Relaxed structures: Pm-3m YPt3(110) on Fm-3m Ni(110)

1 cell of YPt3(110) on 3 of Ni(110), with [001] along [1-1-2]; the film is strained by +3.9% and +3.9% in the plane and −2.5% along its normal. The learned potential PET-MAD placed the film on the substrate, for up to three pairs of terminations. DFT then relaxed up to 6 Å on each side of the interface, with the rest of the substrate held and the rest of the film rigid, and the same atoms of each slab alone.

The interface (30 Ni, 12 Pt and 4 Y atoms), relaxed in r2SCAN+rVV10:
46
Lattice="2.4529 3.469 0 -4.9059 3.469 0 0 0 35.84" pbc="T T F"
Ni -1.226 1.734 6.8
Ni 1.226 1.735 6.8
Ni -1.226 5.204 6.8
Ni 0 0 8.026
Ni -2.453 3.469 8.026
Ni 0 3.469 8.026
Ni -1.226 1.734 9.252
Ni 1.227 1.734 9.252
Ni -1.226 5.204 9.252
Ni 0 0 10.479
Ni -2.453 3.469 10.479
Ni 0 3.469 10.479
Ni -1.226 1.734 11.705
Ni 1.226 1.735 11.705
Ni -1.226 5.204 11.705
Ni -4.902 3.47 12.946
Ni -2.457 3.469 12.945
Ni 0 3.469 12.924
Ni -1.226 1.735 14.14
Ni 1.23 1.743 14.168
Ni -1.229 5.196 14.165
Ni 0.011 0.015 15.396
Ni -2.462 3.457 15.39
Ni 0 3.469 15.353
Ni -1.225 1.734 16.59
Ni -3.652 5.235 16.641
Ni -1.253 5.176 16.63
Ni -0.003 3.472 17.723
Ni 0.029 0.13 17.868
Ni -2.483 3.345 17.852
Pt 1.174 2.054 19.244
Pt -1.201 4.912 19.215
Y -1.261 1.757 20.491
Pt -3.754 3.471 20.812
Pt 1.131 2.627 22
Pt -1.24 4.334 21.987
Pt -1.281 1.746 23.351
Y -3.729 3.482 23.509
Pt 1.192 2.603 24.831
Pt -1.295 4.361 24.829
Y -1.281 1.749 26.198
Pt -3.732 3.485 26.296
Pt 1.188 2.61 27.774
Pt -1.286 4.359 27.774
Pt -1.274 1.749 28.854
Y -3.732 3.486 29.022

The strained slab of Pm-3m YPt3(110) alone (12 Pt and 4 Y atoms), relaxed in r2SCAN+rVV10:
16
Lattice="2.4529 3.469 0 -4.9059 3.469 0 0 0 23.04" pbc="T T F"
Pt 1.25 2.578 6.736
Pt -1.34 4.41 6.735
Y -1.272 1.758 7.813
Pt -3.725 3.494 7.945
Pt 1.159 2.639 9.376
Pt -1.252 4.344 9.375
Pt -1.273 1.756 10.687
Y -3.727 3.491 10.737
Pt 1.196 2.611 12.123
Pt -1.29 4.37 12.121
Y -1.276 1.758 13.491
Pt -3.727 3.493 13.588
Pt 1.193 2.618 15.066
Pt -1.281 4.367 15.066
Pt -1.27 1.757 16.146
Y -3.727 3.494 16.314

The interface (30 Ni, 12 Pt and 4 Y atoms), relaxed in r2SCAN+rVV10:
46
Lattice="2.4529 3.469 0 -4.9059 3.469 0 0 0 35.84" pbc="T T F"
Ni -1.226 1.734 6.554
Ni 1.226 1.735 6.554
Ni -1.226 5.204 6.554
Ni 0 0 7.78
Ni -2.453 3.469 7.78
Ni 0 3.469 7.78
Ni -1.226 1.734 9.007
Ni 1.227 1.734 9.007
Ni -1.226 5.204 9.007
Ni 0 0 10.233
Ni -2.453 3.469 10.233
Ni 0 3.469 10.233
Ni -1.226 1.734 11.46
Ni 1.226 1.735 11.46
Ni -1.226 5.204 11.46
Ni -4.901 3.468 12.678
Ni -2.45 3.471 12.695
Ni 0 3.469 12.679
Ni -1.23 1.731 13.898
Ni -3.669 5.202 13.906
Ni -1.224 5.207 13.927
Ni -4.891 3.476 15.119
Ni 0.003 3.458 15.113
Ni -2.446 3.477 15.18
Ni -1.236 1.716 16.315
Ni -3.63 5.216 16.386
Ni -1.222 5.227 16.42
Ni -0.017 3.395 17.522
Ni -4.862 3.519 17.506
Ni -2.443 3.506 17.653
Pt -1.288 1.637 18.846
Y -3.404 5.504 19.743
Pt -0.992 4.028 19.872
Pt -3.269 2.919 21.258
Pt -0.772 1.037 21.36
Pt -3.224 5.44 22.629
Y -0.805 3.706 22.701
Pt -0.808 1.118 24.085
Pt -3.259 2.852 24.087
Pt -0.766 3.693 25.542
Y -3.257 5.452 25.488
Pt -3.196 2.808 26.791
Pt -0.869 1.166 26.943
Pt 1.364 2.19 28.245
Y -0.995 3.852 28.428
Pt -3.808 3.245 29.287

The strained slab of Pm-3m YPt3(110) alone (12 Pt and 4 Y atoms), relaxed in r2SCAN+rVV10:
16
Lattice="2.4529 3.469 0 -4.9059 3.469 0 0 0 24" pbc="T T F"
Pt -1.274 1.452 6.806
Y -3.389 5.548 7.671
Pt -1.021 3.875 7.873
Pt -3.295 2.88 9.143
Pt -0.728 1.065 9.296
Pt -3.178 5.399 10.523
Y -0.772 3.699 10.621
Pt -0.778 1.101 12
Pt -3.229 2.835 12.002
Y -3.227 5.435 13.403
Pt -0.736 3.676 13.457
Pt -3.166 2.791 14.706
Pt -0.839 1.149 14.859
Pt 1.394 2.173 16.161
Y -0.965 3.835 16.344
Pt -3.778 3.228 17.202

The interface (30 Ni, 12 Pt and 4 Y atoms), relaxed in r2SCAN+rVV10:
46
Lattice="2.4529 3.469 0 -4.9059 3.469 0 0 0 35.84" pbc="T T F"
Ni -1.226 1.734 6.678
Ni 1.226 1.735 6.678
Ni -1.226 5.204 6.678
Ni 0 0 7.904
Ni -2.453 3.469 7.904
Ni 0 3.469 7.904
Ni -1.226 1.734 9.131
Ni 1.227 1.734 9.131
Ni -1.226 5.204 9.131
Ni 0 0 10.357
Ni -2.453 3.469 10.357
Ni 0 3.469 10.357
Ni -1.226 1.734 11.583
Ni 1.226 1.735 11.583
Ni -1.226 5.204 11.583
Ni 0.001 0.001 12.813
Ni -2.456 3.468 12.81
Ni -0.002 3.469 12.818
Ni -1.23 1.733 14.033
Ni 1.231 1.742 14.028
Ni -1.237 5.199 14.032
Ni -2.469 3.458 15.247
Ni 0.007 0.015 15.259
Ni -0.008 3.472 15.262
Ni -1.234 1.73 16.488
Ni 1.25 1.769 16.512
Ni -1.28 5.178 16.523
Ni 0.018 0.096 17.646
Ni -2.501 3.378 17.608
Ni -0.023 3.467 17.743
Pt -1.293 1.762 19.079
Y -2.892 5.144 19.528
Pt -2.866 2.538 21.003
Pt -0.186 0.616 21.102
Y -0.335 3.332 22.242
Pt -2.76 5.058 22.392
Pt -0.361 0.748 23.788
Pt -2.776 2.454 23.759
Pt -0.343 3.331 25.168
Y -2.795 5.065 25.179
Pt -0.369 0.75 26.495
Pt -2.766 2.444 26.496
Pt -2.788 5.075 27.997
Y -0.339 3.335 28.087
Pt -0.262 0.685 29.156
Pt -2.866 2.526 29.154

The strained slab of Pm-3m YPt3(110) alone (12 Pt and 4 Y atoms), relaxed in r2SCAN+rVV10:
16
Lattice="2.4529 3.469 0 -4.9059 3.469 0 0 0 23.04" pbc="T T F"
Y -2.8 5.065 6.748
Pt -0.345 3.329 6.917
Pt -0.338 0.723 7.997
Pt -2.804 2.467 7.997
Pt -2.798 5.063 9.458
Y -0.345 3.328 9.562
Pt -0.315 0.705 10.899
Pt -2.828 2.481 10.899
Pt -0.346 3.327 12.32
Y -2.798 5.061 12.332
Pt -0.372 0.746 13.648
Pt -2.768 2.441 13.649
Pt -2.791 5.071 15.15
Y -0.342 3.331 15.24
Pt -0.265 0.681 16.309
Pt -2.869 2.522 16.307
